Relaxed structures from a DFT study of these cases:
- the etch step (*Si)2(*SiH)SiF + F2(g) → (*Si)(*SiH)SiF2 + *SiF (F2 breaking the Si-Si back bond) on Si(100)-(2×1), with one H on each dimer atom
- the etch step F2(g) → F (on a further Si and a further Si) + F (on its neighbour Si), with the surface's Si-Si parted (the first reaction of F2 near the Si-Si back bond of (*Si)2(*SiH)SiF) on Si(100)-(2×1), with one H on each dimer atom

They can include metastable forms and reference structures, such as a clean host or a free molecule. Learned potentials proposed many of the starting structures, and made any amorphous part.

A slab (FH23Si56), relaxed in r2SCAN+rVV10 with the first 32 atoms held:
80
Lattice="10.8715 0 0 0 10.8715 0 0 0 25" pbc="T T F"
H 0.806 0.806 6.005
H 6.239 0.804 6
H 1.912 1.912 6.005
H 7.35 1.914 6
H 3.524 3.524 6.005
H 8.957 3.522 6
H 4.63 4.63 6.005
H 10.068 4.632 6
H 0.804 6.239 6
H 6.242 6.242 6.005
H 7.348 7.348 6.005
H 1.914 7.35 6
H 3.522 8.957 6
H 8.959 8.959 6.005
H 4.632 10.068 6
H 10.066 10.066 6.005
Si 0 0 6.928
Si 5.436 0 6.928
Si 2.718 2.718 6.928
Si 8.154 2.718 6.928
Si 0 5.436 6.928
Si 5.436 5.436 6.928
Si 2.718 8.154 6.928
Si 8.154 8.154 6.928
Si 4.077 1.359 8.287
Si 9.513 1.359 8.287
Si 1.359 4.077 8.287
Si 6.795 4.077 8.287
Si 4.077 6.795 8.287
Si 9.513 6.795 8.287
Si 1.359 9.513 8.287
Si 6.795 9.513 8.287
Si 8.131 0.023 9.643
Si 5.46 2.693 9.643
Si 10.849 2.742 9.643
Si 8.174 5.413 9.643
Si 2.695 5.459 9.643
Si 0.023 8.13 9.643
Si 5.412 8.177 9.643
Si 2.74 10.851 9.644
Si 1.36 1.362 10.92
Si 4.078 4.076 10.916
Si 6.791 6.794 10.92
Si 9.513 9.512 10.917
Si 6.796 1.357 11.085
Si 9.511 4.077 11.081
Si 1.359 6.794 11.083
Si 4.077 9.514 11.081
Si 0.001 -0.001 12.232
Si 2.725 2.718 12.237
Si 5.435 5.429 12.237
Si 8.154 8.152 12.232
Si 8.158 2.715 12.484
Si 10.867 5.436 12.481
Si 2.717 8.157 12.481
Si 5.438 10.867 12.484
Si 9.592 1.28 13.726
Si 4.005 1.429 13.727
Si 1.426 4 13.724
Si 6.724 4.148 13.727
Si 4.154 6.727 13.723
Si 9.436 6.871 13.725
Si 6.874 9.433 13.726
Si 1.282 9.589 13.726
Si 2.214 0.504 14.946
Si 0.51 2.206 14.947
Si 4.94 3.213 14.943
Si 3.234 4.92 14.92
Si 7.649 5.94 14.946
Si 5.947 7.644 14.947
Si 10.366 8.659 14.946
Si 8.663 10.362 14.945
H 2.591 0.126 16.339
H 0.131 2.586 16.339
H 5.298 2.855 16.347
H 8.027 5.563 16.339
H 5.567 8.023 16.339
H 10.745 8.28 16.339
H 8.284 10.741 16.338
F 2.827 5.326 16.428

A slab (F3H23Si56), relaxed in r2SCAN+rVV10 with the first 32 atoms held:
82
Lattice="10.8715 0 0 0 10.8715 0 0 0 22.5" pbc="T T F"
H 0.806 0.806 6.005
H 6.239 0.804 6
H 1.912 1.912 6.005
H 7.35 1.914 6
H 3.524 3.524 6.005
H 8.957 3.522 6
H 4.63 4.63 6.005
H 10.068 4.632 6
H 0.804 6.239 6
H 6.242 6.242 6.005
H 7.348 7.348 6.005
H 1.914 7.35 6
H 3.522 8.957 6
H 8.959 8.959 6.005
H 4.632 10.068 6
H 10.066 10.066 6.005
Si 0 0 6.928
Si 5.436 0 6.928
Si 2.718 2.718 6.928
Si 8.154 2.718 6.928
Si 0 5.436 6.928
Si 5.436 5.436 6.928
Si 2.718 8.154 6.928
Si 8.154 8.154 6.928
Si 4.077 1.359 8.287
Si 9.513 1.359 8.287
Si 1.359 4.077 8.287
Si 6.795 4.077 8.287
Si 4.077 6.795 8.287
Si 9.513 6.795 8.287
Si 1.359 9.513 8.287
Si 6.795 9.513 8.287
Si 2.723 0.018 9.625
Si 8.126 0.024 9.64
Si 5.445 2.699 9.649
Si 2.694 5.451 9.646
Si 0.03 8.109 9.642
Si 5.422 8.168 9.631
Si 10.852 2.745 9.656
Si 8.193 5.404 9.659
Si 4.043 4.057 10.942
Si 6.788 6.778 10.923
Si 9.508 9.492 10.89
Si 1.362 1.382 10.953
Si 4.096 9.569 10.997
Si 6.792 1.371 11.077
Si 9.548 4.084 11.127
Si 1.367 6.772 11.098
Si 5.406 5.418 12.24
Si 8.17 8.125 12.221
Si 10.848 10.857 12.2
Si 2.721 2.715 12.33
Si 2.72 8.257 12.354
Si 8.135 2.732 12.485
Si 5.444 10.856 12.459
Si 0.064 5.405 12.587
Si 4.216 6.936 13.569
Si 9.526 1.227 13.676
Si 6.688 4.158 13.747
Si 9.436 6.849 13.737
Si 6.888 9.423 13.688
Si 1.264 9.571 13.675
Si 4.012 1.36 13.752
Si 1.424 3.89 13.921
F 3.122 6.161 14.502
Si 2.18 0.43 14.945
Si 0.401 2.056 14.948
Si 5.962 7.68 14.939
Si 10.367 8.646 14.928
Si 8.649 10.333 14.925
Si 5.081 3.021 15.039
Si 7.63 5.949 14.959
Si 3.032 4.033 15.723
H 5.694 2.444 16.273
H 10.84 2.385 16.334
H 5.512 8.083 16.302
H 10.77 8.289 16.319
H 8.263 10.729 16.31
H 2.539 10.861 16.322
H 7.995 5.575 16.356
F 2.577 2.847 16.726
F 3.082 5.238 16.763
